Relaxed structures: Fm-3m Ag(111) on Pnma Cr3C(010)

13 cells of Ag(111) on 4 of Cr3C(010), with [4-1-3] along [102]; the film is strained by −0.3% and −0.8% in the plane and +0.6% along its normal. The learned potential PET-MAD placed the film on the substrate, for up to three pairs of terminations. DFT then relaxed up to 6 Å on each side of the interface, with the rest of the substrate held and the rest of the film rigid, and the same atoms of each slab alone.

The interface (Ag65C32Cr96), relaxed in r2SCAN+rVV10:
193
Lattice="8.9398 5.187 0 -8.9398 5.187 0 0 0 38.4" pbc="T T F"
Cr -1.589 2.507 7.605
Cr 2.881 2.507 7.605
C -4.283 3.287 7.629
C 0.187 3.287 7.629
C 4.657 3.287 7.629
Cr -5.119 5.1 7.601
Cr -0.649 5.1 7.601
Cr 3.821 5.1 7.601
Cr 8.29 5.1 7.601
C -6.895 5.879 7.63
C -2.425 5.879 7.63
C 2.044 5.879 7.63
C 6.514 5.879 7.63
Cr -1.589 7.694 7.605
Cr 2.881 7.694 7.605
C 0.187 8.474 7.629
Cr 0.685 1.655 8.619
Cr -2.922 4.248 8.618
Cr 1.547 4.248 8.618
Cr 6.017 4.248 8.618
Cr -3.785 6.842 8.619
Cr 0.685 6.842 8.619
Cr 5.155 6.843 8.619
Cr 1.547 9.435 8.618
Cr -1.522 0.909 9.497
Cr -5.18 3.505 9.5
Cr -0.711 3.505 9.5
Cr 3.759 3.505 9.5
Cr -5.992 6.096 9.497
Cr -1.522 6.096 9.497
Cr 2.948 6.096 9.497
Cr -0.711 8.692 9.5
C -0.291 1.926 10.734
Cr -2.942 2.753 10.696
Cr 1.527 2.753 10.696
C -6.411 4.521 10.736
C -1.941 4.521 10.736
C 2.529 4.521 10.736
C 6.999 4.521 10.736
Cr -8.232 5.345 10.697
Cr -3.762 5.345 10.697
Cr 0.708 5.345 10.697
Cr 5.178 5.345 10.697
C -4.761 7.113 10.734
C -0.291 7.113 10.734
C 4.179 7.113 10.734
Cr -2.942 7.94 10.696
Cr 1.528 7.94 10.696
Cr -1.521 0.904 12.003
Cr -5.184 3.497 12.003
Cr -0.714 3.497 12.003
Cr 3.756 3.497 12.003
Cr -5.991 6.091 12.003
Cr -1.521 6.091 12.003
Cr 2.949 6.091 12.003
Cr -0.714 8.684 12.003
Cr 0.714 1.69 12.729
Cr -2.949 4.283 12.729
Cr 1.521 4.283 12.729
Cr 5.991 4.283 12.729
Cr -3.756 6.877 12.729
Cr 0.714 6.877 12.729
Cr 5.184 6.877 12.729
Cr 1.521 9.47 12.729
Cr -1.546 2.464 14.006
Cr 2.924 2.464 14.006
C -4.152 3.247 14.006
C 0.318 3.247 14.006
C 4.788 3.247 14.006
Cr -5.159 5.058 14.006
Cr -0.689 5.058 14.006
Cr 3.781 5.058 14.006
Cr 8.251 5.058 14.006
C -7.023 5.841 14.006
C -2.553 5.841 14.006
C 1.917 5.841 14.006
C 6.387 5.841 14.006
Cr -1.546 7.651 14.006
Cr 2.924 7.651 14.006
C 0.318 8.434 14.006
Cr 0.7 6.867 15.244
Cr 0.711 1.68 15.293
Cr -2.933 4.272 15.276
Cr 1.523 4.259 15.269
Cr 5.992 4.288 15.26
Cr -3.766 6.888 15.259
Cr 5.204 6.882 15.269
Cr 1.529 9.465 15.265
Cr -1.508 0.92 16.044
Cr -5.161 3.51 16.003
Cr -1.554 6.095 16.019
Cr 2.941 6.091 16.014
Cr -0.708 8.691 16.013
Cr -0.71 3.515 16.07
Cr 3.749 3.524 16.056
Cr -6.013 6.123 16.072
C 2.501 4.541 17.238
Cr 0.649 5.325 17.215
C -0.324 7.119 17.229
C 4.239 7.095 17.168
C -6.398 4.526 17.26
C -1.945 4.537 17.297
C 7.114 4.538 17.31
Cr 5.228 5.327 17.312
Cr -3.813 5.402 17.275
Cr 1.517 7.92 17.276
Cr -2.945 7.976 17.263
C -0.385 1.98 17.352
Cr -2.858 2.719 17.372
Cr 1.53 2.716 17.365
Cr -8.252 5.329 17.353
C -4.877 7.196 17.36
Cr -5.083 3.468 18.427
Cr 2.836 6.233 18.431
Cr -1.611 6.145 18.475
Cr 3.823 3.696 18.577
Cr 7.369 6.079 18.631
Cr -0.608 8.619 18.591
Cr -0.692 3.58 18.672
Cr -5.959 6.016 18.672
Cr 1.508 4.319 19.125
Cr 0.694 1.411 19.161
Cr -3.196 4.573 19.175
Cr 0.471 6.512 19.246
Cr 4.93 6.646 19.154
Cr -3.858 7.128 19.245
Cr 1.74 9.057 19.189
Cr 6.269 4.105 19.26
Ag 2.596 2.7 20.977
Ag 3.169 5.561 21.085
Ag -1.664 6.974 21.073
Ag -0.703 9.727 21.11
Ag -4.99 3.139 21.171
Ag -0.205 2.154 21.436
Ag 0.377 4.893 21.428
Ag -6.999 5.276 21.421
Ag 6.101 6.3 21.406
Ag 5.141 3.607 21.509
Ag -2.209 3.984 21.458
Ag -4.309 5.859 21.454
Ag 1.18 7.663 21.476
Ag 2.145 4.409 23.61
Ag -1.986 8.438 23.644
Ag -1.297 0.826 23.739
Ag 1.447 1.661 23.702
Ag -3.394 2.81 23.695
Ag 4.849 5.233 23.743
Ag -2.672 5.65 23.72
Ag 0.04 6.441 23.75
Ag 2.821 7.19 23.686
Ag 0.74 9.245 23.732
Ag -0.628 3.638 23.807
Ag -5.446 4.766 23.761
Ag -4.791 7.574 23.762
Ag 0.281 0.424 26.087
Ag -1.782 2.419 26.087
Ag 0.968 3.217 26.087
Ag 3.719 4.015 26.087
Ag -3.845 4.414 26.087
Ag 6.47 4.813 26.087
Ag -1.095 5.212 26.087
Ag 1.656 6.01 26.087
Ag -5.908 6.409 26.087
Ag 4.407 6.808 26.087
Ag -3.158 7.207 26.087
Ag -0.407 8.005 26.087
Ag 2.344 8.803 26.087
Ag -0.175 2.022 28.449
Ag 2.575 2.82 28.449
Ag -4.989 3.219 28.449
Ag 5.326 3.618 28.449
Ag -2.238 4.017 28.449
Ag 0.512 4.815 28.449
Ag -7.052 5.214 28.449
Ag 3.263 5.613 28.449
Ag -4.301 6.012 28.449
Ag 6.014 6.411 28.449
Ag -1.551 6.81 28.449
Ag 1.2 7.608 28.449
Ag -0.863 9.603 28.449
Ag -1.321 0.821 30.822
Ag 1.43 1.619 30.822
Ag -3.384 2.816 30.822
Ag -0.633 3.614 30.822
Ag 2.118 4.412 30.822
Ag -5.447 4.811 30.822
Ag 4.868 5.21 30.822
Ag -2.696 5.609 30.822
Ag 0.054 6.407 30.822
Ag 2.805 7.205 30.822
Ag -4.759 7.604 30.822
Ag -2.009 8.402 30.822
Ag 0.742 9.2 30.822

The strained slab of Fm-3m Ag(111) alone (Ag65), relaxed in r2SCAN+rVV10:
65
Lattice="8.9398 5.187 0 -8.9398 5.187 0 0 0 23.04" pbc="T T F"
Ag -0.168 2.028 6.786
Ag 2.584 2.831 6.785
Ag -4.976 3.227 6.787
Ag 5.331 3.627 6.784
Ag -2.231 4.024 6.786
Ag 0.517 4.823 6.785
Ag -7.042 5.222 6.793
Ag 3.272 5.623 6.787
Ag -4.291 6.021 6.785
Ag 6.022 6.418 6.789
Ag -1.544 6.82 6.785
Ag 1.21 7.613 6.782
Ag -0.855 9.608 6.787
Ag -1.306 0.829 9.162
Ag 1.444 1.63 9.164
Ag -3.371 2.824 9.162
Ag -0.623 3.625 9.164
Ag 2.129 4.419 9.163
Ag -5.433 4.82 9.166
Ag 4.881 5.22 9.165
Ag -2.682 5.619 9.159
Ag 0.067 6.415 9.162
Ag 2.82 7.213 9.162
Ag -4.746 7.613 9.164
Ag -1.998 8.41 9.165
Ag 0.753 9.207 9.163
Ag 0.299 0.429 11.523
Ag -1.764 2.424 11.523
Ag 0.987 3.222 11.523
Ag 3.737 4.02 11.523
Ag -3.827 4.419 11.523
Ag 6.488 4.818 11.523
Ag -1.076 5.217 11.523
Ag 1.674 6.015 11.523
Ag -5.89 6.414 11.523
Ag 4.425 6.813 11.523
Ag -3.139 7.212 11.523
Ag -0.389 8.01 11.523
Ag 2.362 8.808 11.523
Ag -0.157 2.027 13.885
Ag 2.593 2.825 13.885
Ag -4.971 3.224 13.885
Ag 5.344 3.623 13.885
Ag -2.22 4.022 13.885
Ag 0.53 4.82 13.885
Ag -7.034 5.219 13.885
Ag 3.281 5.618 13.885
Ag -4.283 6.017 13.885
Ag 6.032 6.416 13.885
Ag -1.533 6.815 13.885
Ag 1.218 7.613 13.885
Ag -0.845 9.608 13.885
Ag -1.303 0.826 16.258
Ag 1.448 1.624 16.258
Ag -3.366 2.821 16.258
Ag -0.615 3.619 16.258
Ag 2.136 4.417 16.258
Ag -5.429 4.816 16.258
Ag 4.886 5.215 16.258
Ag -2.678 5.614 16.258
Ag 0.073 6.412 16.258
Ag 2.823 7.21 16.258
Ag -4.741 7.609 16.258
Ag -1.99 8.407 16.258
Ag 0.76 9.205 16.258

The interface (Ag65C32Cr96), relaxed in r2SCAN+rVV10:
193
Lattice="8.9398 5.187 0 -8.9398 5.187 0 0 0 38.4" pbc="T T F"
Cr 0.607 1.56 7.442
Cr -2.843 4.159 7.44
Cr 1.627 4.159 7.44
Cr 6.097 4.159 7.44
Cr -3.863 6.747 7.442
Cr 0.607 6.747 7.442
Cr 5.077 6.747 7.442
Cr 1.627 9.346 7.44
Cr -1.541 2.429 8.345
Cr 2.929 2.429 8.345
Cr -5.166 5.018 8.345
Cr -0.696 5.018 8.345
Cr 3.774 5.018 8.345
Cr 8.244 5.018 8.345
Cr -1.541 7.616 8.345
Cr 2.929 7.616 8.345
C -4.238 3.258 8.453
C 0.232 3.258 8.453
C 4.702 3.258 8.453
C -6.934 5.852 8.455
C -2.464 5.852 8.455
C 2.006 5.852 8.455
C 6.476 5.852 8.455
C 0.232 8.445 8.453
Cr 0.675 1.634 9.658
Cr -2.915 4.229 9.661
Cr 1.555 4.229 9.661
Cr 6.025 4.229 9.661
Cr -3.795 6.821 9.658
Cr 0.675 6.821 9.658
Cr 5.145 6.821 9.658
Cr 1.555 9.416 9.661
Cr -1.563 0.919 10.427
Cr -5.141 3.512 10.427
Cr -0.671 3.512 10.427
Cr 3.799 3.512 10.427
Cr -6.033 6.106 10.427
Cr -1.563 6.106 10.427
Cr 2.907 6.106 10.427
Cr -0.671 8.699 10.427
C -0.319 1.942 11.686
Cr -2.924 2.751 11.712
Cr 1.546 2.751 11.712
C -6.383 4.535 11.688
C -1.913 4.535 11.688
C 2.557 4.535 11.688
C 7.026 4.535 11.688
Cr -8.252 5.345 11.711
Cr -3.782 5.345 11.711
Cr 0.688 5.345 11.711
Cr 5.158 5.345 11.711
C -4.789 7.129 11.686
C -0.319 7.129 11.686
C 4.151 7.129 11.686
Cr -2.924 7.938 11.712
Cr 1.546 7.938 11.712
Cr -1.521 0.904 12.976
Cr -5.184 3.497 12.976
Cr -0.714 3.497 12.976
Cr 3.756 3.497 12.976
Cr -5.991 6.091 12.976
Cr -1.521 6.091 12.976
Cr 2.949 6.091 12.976
Cr -0.714 8.684 12.976
Cr 0.714 1.69 13.702
Cr -2.949 4.283 13.702
Cr 1.521 4.283 13.702
Cr 5.991 4.283 13.702
Cr -3.756 6.877 13.702
Cr 0.714 6.877 13.702
Cr 5.184 6.877 13.702
Cr 1.521 9.47 13.702
Cr -1.533 2.449 14.969
Cr 2.91 2.463 14.979
C -4.15 3.248 14.973
C 4.784 3.243 14.975
C 0.337 3.255 14.984
Cr -5.165 5.049 14.977
Cr 8.262 5.048 14.98
Cr -0.684 5.057 14.977
Cr 3.786 5.051 14.974
C -7.039 5.848 14.977
C -2.557 5.839 14.971
C 1.919 5.845 14.978
C 6.388 5.832 14.971
Cr -1.551 7.645 14.967
Cr 2.925 7.646 14.989
C 0.325 8.432 14.967
Cr 0.7 1.703 16.293
Cr -2.94 4.277 16.263
Cr 1.549 4.298 16.282
Cr 5.973 4.273 16.271
Cr -3.765 6.869 16.26
Cr 0.721 6.881 16.266
Cr 5.203 6.877 16.265
Cr 1.53 9.473 16.263
Cr -0.701 3.56 16.95
Cr -1.535 0.907 16.958
Cr -5.127 3.523 16.981
Cr 3.759 3.505 16.994
Cr -6.024 6.119 16.97
Cr -1.565 6.145 16.956
Cr 2.965 6.137 16.993
Cr -0.69 8.702 16.952
C 6.933 4.435 18.145
C -1.997 4.547 18.141
C -0.247 7.105 18.145
C -6.442 4.541 18.155
C 2.518 4.54 18.197
C -4.722 7.036 18.161
C 4.341 7.122 18.178
C -0.453 2.028 18.259
Cr 1.516 8.018 18.342
Cr -2.758 2.688 18.365
Cr 1.442 2.804 18.399
Cr -3.777 5.311 18.415
Cr -8.247 5.447 18.353
Cr 0.76 5.404 18.434
Cr 5.205 5.352 18.427
Cr -2.995 7.936 18.428
Cr 3.645 3.341 19.317
Cr -5.207 3.434 19.332
Cr -1.601 6.169 19.296
Cr 3.007 6.183 19.329
Cr -0.592 8.748 19.289
Cr -0.654 3.807 19.365
Cr 7.437 5.881 19.371
Cr -6.076 6.116 19.352
Ag -2.911 4.001 21.026
Ag -3.677 6.781 21.049
Ag 1.299 7.792 21.127
Ag -8.393 5.389 21.193
Ag 4.734 4.512 21.351
Ag 1.847 4.971 21.373
Ag 2.559 2.304 21.592
Ag -5.647 4.733 21.636
Ag 4.011 7.185 21.634
Ag -1.636 8.634 21.607
Ag -0.119 2.967 21.711
Ag -0.782 5.832 21.672
Ag 6.689 6.447 21.717
Ag 4.29 2.713 23.774
Ag -3.968 5.13 23.817
Ag 3.554 5.488 23.846
Ag 0.143 9.072 23.768
Ag 1.508 3.529 23.941
Ag -1.275 4.272 23.918
Ag 6.281 4.708 23.922
Ag -6.778 5.912 23.906
Ag 0.847 6.316 23.869
Ag -1.949 7.082 23.915
Ag 2.843 8.312 23.914
Ag -0.551 1.443 23.956
Ag -3.352 2.366 23.962
Ag 1.031 1.923 26.254
Ag -1.72 2.72 26.254
Ag -4.471 3.518 26.254
Ag 3.094 3.917 26.254
Ag -7.221 4.316 26.254
Ag 0.343 4.715 26.254
Ag 7.908 5.114 26.254
Ag -2.408 5.513 26.254
Ag 5.157 5.912 26.254
Ag -5.158 6.311 26.254
Ag 2.406 6.71 26.254
Ag -0.345 7.508 26.254
Ag -3.095 8.306 26.254
Ag 2.638 2.319 28.616
Ag -0.113 3.117 28.616
Ag -2.864 3.915 28.616
Ag 4.701 4.314 28.616
Ag -5.614 4.713 28.616
Ag 1.95 5.112 28.616
Ag -8.365 5.511 28.616
Ag -0.801 5.91 28.616
Ag 6.764 6.309 28.616
Ag -3.551 6.708 28.616
Ag 4.013 7.107 28.616
Ag 1.262 7.905 28.616
Ag -1.488 8.703 28.616
Ag -0.571 1.525 30.989
Ag -3.322 2.323 30.989
Ag 4.243 2.722 30.989
Ag 1.492 3.52 30.989
Ag -1.259 4.318 30.989
Ag 6.306 4.717 30.989
Ag -4.009 5.116 30.989
Ag 3.555 5.515 30.989
Ag -6.76 5.914 30.989
Ag 0.805 6.313 30.989
Ag -1.946 7.111 30.989
Ag 2.867 8.308 30.989
Ag 0.117 9.106 30.989

The interface (Ag65C32Cr96), relaxed in r2SCAN+rVV10:
193
Lattice="8.9398 5.187 0 -8.9398 5.187 0 0 0 38.4" pbc="T T F"
Cr -5.431 3.298 7.489
Cr -0.961 3.299 7.489
Cr 3.509 3.298 7.489
Cr -5.717 5.885 7.48
Cr -1.247 5.885 7.48
Cr 3.223 5.885 7.48
Cr 7.693 5.885 7.48
Cr -0.961 8.486 7.489
Cr 0.787 1.71 8.026
Cr -3.014 4.321 8.023
Cr 1.456 4.321 8.023
Cr 5.925 4.321 8.023
Cr -3.683 6.897 8.026
Cr 0.787 6.897 8.026
Cr 5.257 6.897 8.026
Cr 1.455 9.508 8.023
Cr -1.551 2.415 9.281
Cr 2.919 2.415 9.281
C -4.113 3.216 9.322
C 0.357 3.216 9.322
C 4.827 3.216 9.322
Cr -5.154 5.006 9.286
Cr -0.684 5.006 9.286
Cr 3.786 5.006 9.286
Cr 8.256 5.006 9.286
C -7.052 5.81 9.332
C -2.582 5.81 9.332
C 1.888 5.81 9.332
C 6.358 5.81 9.332
Cr -1.551 7.602 9.281
Cr 2.919 7.602 9.281
C 0.357 8.403 9.322
Cr 0.662 1.644 10.557
Cr -2.897 4.236 10.561
Cr 1.573 4.236 10.561
Cr 6.042 4.236 10.561
Cr -3.808 6.831 10.557
Cr 0.662 6.831 10.557
Cr 5.132 6.831 10.557
Cr 1.573 9.423 10.561
Cr -1.561 0.917 11.35
Cr -6.031 6.104 11.35
Cr -1.561 6.104 11.35
Cr 2.909 6.104 11.35
Cr -5.142 3.509 11.352
Cr -0.672 3.509 11.352
Cr 3.798 3.51 11.352
Cr -0.672 8.697 11.352
C -0.318 1.94 12.586
Cr -2.924 2.723 12.586
Cr 1.546 2.723 12.586
C -6.387 4.533 12.586
C -1.917 4.533 12.586
C 2.553 4.533 12.586
C 7.023 4.533 12.586
Cr -8.251 5.316 12.586
Cr -3.781 5.316 12.586
Cr 0.689 5.316 12.586
Cr 5.159 5.316 12.586
C -4.788 7.127 12.586
C -0.318 7.127 12.586
C 4.152 7.127 12.586
Cr -2.924 7.91 12.586
Cr 1.546 7.91 12.586
Cr -1.521 0.904 13.862
Cr -5.184 3.497 13.862
Cr -0.714 3.497 13.862
Cr 3.756 3.497 13.862
Cr -5.991 6.091 13.862
Cr -1.521 6.091 13.862
Cr 2.949 6.091 13.862
Cr -0.714 8.684 13.862
Cr 0.708 1.678 14.57
Cr -2.943 4.271 14.568
Cr 1.509 4.287 14.57
Cr 5.993 4.269 14.571
Cr -3.744 6.878 14.568
Cr 0.709 6.865 14.574
Cr 5.196 6.877 14.565
Cr 1.51 9.472 14.573
C -4.178 3.24 15.839
C 0.302 3.239 15.836
C 4.765 3.245 15.843
C -2.53 5.834 15.832
C 6.41 5.828 15.824
C 0.31 8.423 15.84
Cr -1.533 2.448 15.936
Cr 2.915 2.475 15.885
Cr 8.244 5.045 15.93
Cr -5.162 5.062 15.89
Cr -0.694 5.051 15.927
Cr 3.775 5.064 15.906
C -7.016 5.837 15.853
C 1.927 5.834 15.851
Cr -1.528 7.641 15.931
Cr 2.911 7.655 15.894
Cr 0.713 1.683 17.082
Cr -2.963 4.264 17.068
Cr 1.493 4.266 17.088
Cr 5.98 4.27 17.082
Cr 5.214 6.85 17.066
Cr -3.737 6.858 17.074
Cr 0.729 6.863 17.096
Cr 1.492 9.451 17.092
Cr -5.175 3.504 17.936
Cr 3.757 3.527 17.945
Cr -6.023 6.132 17.908
Cr -1.535 6.119 18.041
Cr 2.931 6.124 17.971
Cr -1.508 0.909 18.073
Cr -0.712 3.536 18.059
Cr -0.72 8.707 18.057
C -6.46 4.534 18.936
C -4.697 7.11 18.925
C 4.283 7.105 18.926
C -0.141 1.903 18.982
C -2.128 4.503 18.972
C 2.446 4.513 18.953
C 6.825 4.463 18.983
Cr -3.904 5.308 19.013
C -0.146 7.07 18.984
Cr -2.899 2.719 19.059
Cr 1.609 2.732 19.091
Cr -8.224 5.338 19.135
Cr 0.682 5.293 19.1
Cr 5.087 5.334 19.067
Cr -2.92 7.869 19.098
Cr 1.569 7.988 19.114
Ag -0.879 3.551 21.129
Ag 7.25 5.936 21.093
Ag -5.777 4.635 21.248
Ag -5.011 7.442 21.262
Ag -0.24 6.386 21.428
Ag 1.137 1.51 21.519
Ag -3.727 2.691 21.539
Ag 1.831 4.275 21.457
Ag -2.966 5.491 21.493
Ag 2.508 7.008 21.466
Ag 0.423 9.124 21.478
Ag 4.579 5.05 21.626
Ag -2.313 8.33 21.624
Ag -2.022 2.292 23.706
Ag -0.029 0.294 23.784
Ag 0.672 3.086 23.801
Ag 3.423 3.832 23.813
Ag -4.143 4.29 23.806
Ag -1.358 5.062 23.761
Ag 1.373 5.86 23.816
Ag -6.176 6.259 23.756
Ag -3.451 7.067 23.836
Ag -0.673 7.866 23.843
Ag 2.073 8.676 23.781
Ag 6.21 4.718 23.875
Ag 4.109 6.676 23.866
Ag -0.469 1.866 26.166
Ag 2.282 2.664 26.166
Ag 5.033 3.462 26.166
Ag -2.532 3.861 26.166
Ag 0.219 4.659 26.166
Ag -7.345 5.058 26.166
Ag 2.97 5.457 26.166
Ag -4.595 5.856 26.166
Ag 5.721 6.255 26.166
Ag -1.844 6.654 26.166
Ag 0.907 7.452 26.166
Ag 3.657 8.25 26.166
Ag -1.156 9.447 26.166
Ag 1.138 1.47 28.528
Ag 3.889 2.268 28.528
Ag -3.675 2.667 28.528
Ag -0.925 3.465 28.528
Ag 1.826 4.263 28.528
Ag -5.739 4.662 28.528
Ag 4.577 5.061 28.528
Ag -2.988 5.46 28.528
Ag 7.327 5.859 28.528
Ag -0.237 6.258 28.528
Ag 2.514 7.056 28.528
Ag -2.3 8.253 28.528
Ag 0.451 9.051 28.528
Ag -0.007 0.269 30.901
Ag -2.07 2.264 30.901
Ag 0.68 3.062 30.901
Ag 3.431 3.86 30.901
Ag -4.133 4.259 30.901
Ag 6.182 4.658 30.901
Ag -1.383 5.057 30.901
Ag 1.368 5.855 30.901
Ag -6.196 6.254 30.901
Ag 4.119 6.653 30.901
Ag -3.446 7.052 30.901
Ag -0.695 7.85 30.901
Ag 2.056 8.648 30.901
